Relaxed crystal structures

La4Ir3Ge (Pmm2), relaxed in r2SCAN:
{"group": "Pmm2", "cell": {"a": 4.207, "b": 4.356, "c": 10.811}, "sites": [["La", "1a", 0, 0, 0], ["La", "1b", 0, 0.5, 0.2918], ["La", "1c", 0.5, 0, 0.5016], ["La", "1d", 0.5, 0.5, 0.7754], ["Ir", "1a", 0, 0, 0.7341], ["Ir", "1b", 0, 0.5, 0.5578], ["Ir", "1c", 0.5, 0, 0.2111], ["Ge", "1d", 0.5, 0.5, 0.0805]]}

Pd4Ga3Ge (R3), relaxed in r2SCAN:
{"group": "R3", "cell": {"a": 6.979, "c": 8.484}, "sites": [["Pd", "3a", 0, 0, 0], ["Pd", "9b", 0.022, 0.2596, 0.4814], ["Ga", "9b", 0.1097, 0.7103, 0.9124], ["Ge", "3a", 0, 0, 0.7023]]}

Pd4Ga3Ge (R3), relaxed in revTPSS:
{"group": "R3", "cell": {"a": 6.931, "c": 8.432}, "sites": [["Pd", "3a", 0, 0, 0], ["Pd", "9b", 0.0255, 0.2612, 0.4781], ["Ga", "9b", 0.1084, 0.709, 0.9095], ["Ge", "3a", 0, 0, 0.7012]]}

Sc4GeTe3 (Pm-3m), relaxed in r2SCAN:
{"group": "Pm-3m", "cell": {"a": 5.794}, "sites": [["Ge", "1a", 0, 0, 0], ["Te", "3c", 0, 0.5, 0.5], ["Sc", "1b", 0.5, 0.5, 0.5], ["Sc", "3d", 0.5, 0, 0]]}

Zr4GeTe3 (Pm-3m), relaxed in r2SCAN:
{"group": "Pm-3m", "cell": {"a": 5.771}, "sites": [["Ge", "1a", 0, 0, 0], ["Te", "3c", 0, 0.5, 0.5], ["Zr", "1b", 0.5, 0.5, 0.5], ["Zr", "3d", 0.5, 0, 0]]}

Zr4GeSb3 (Pm-3m), relaxed in r2SCAN:
{"group": "Pm-3m", "cell": {"a": 5.762}, "sites": [["Ge", "1a", 0, 0, 0], ["Sb", "3c", 0, 0.5, 0.5], ["Zr", "1b", 0.5, 0.5, 0.5], ["Zr", "3d", 0.5, 0, 0]]}

Y4GeTe3 (Pm-3m), relaxed in r2SCAN:
{"group": "Pm-3m", "cell": {"a": 6.1}, "sites": [["Ge", "1a", 0, 0, 0], ["Te", "3c", 0, 0.5, 0.5], ["Y", "1b", 0.5, 0.5, 0.5], ["Y", "3d", 0.5, 0, 0]]}
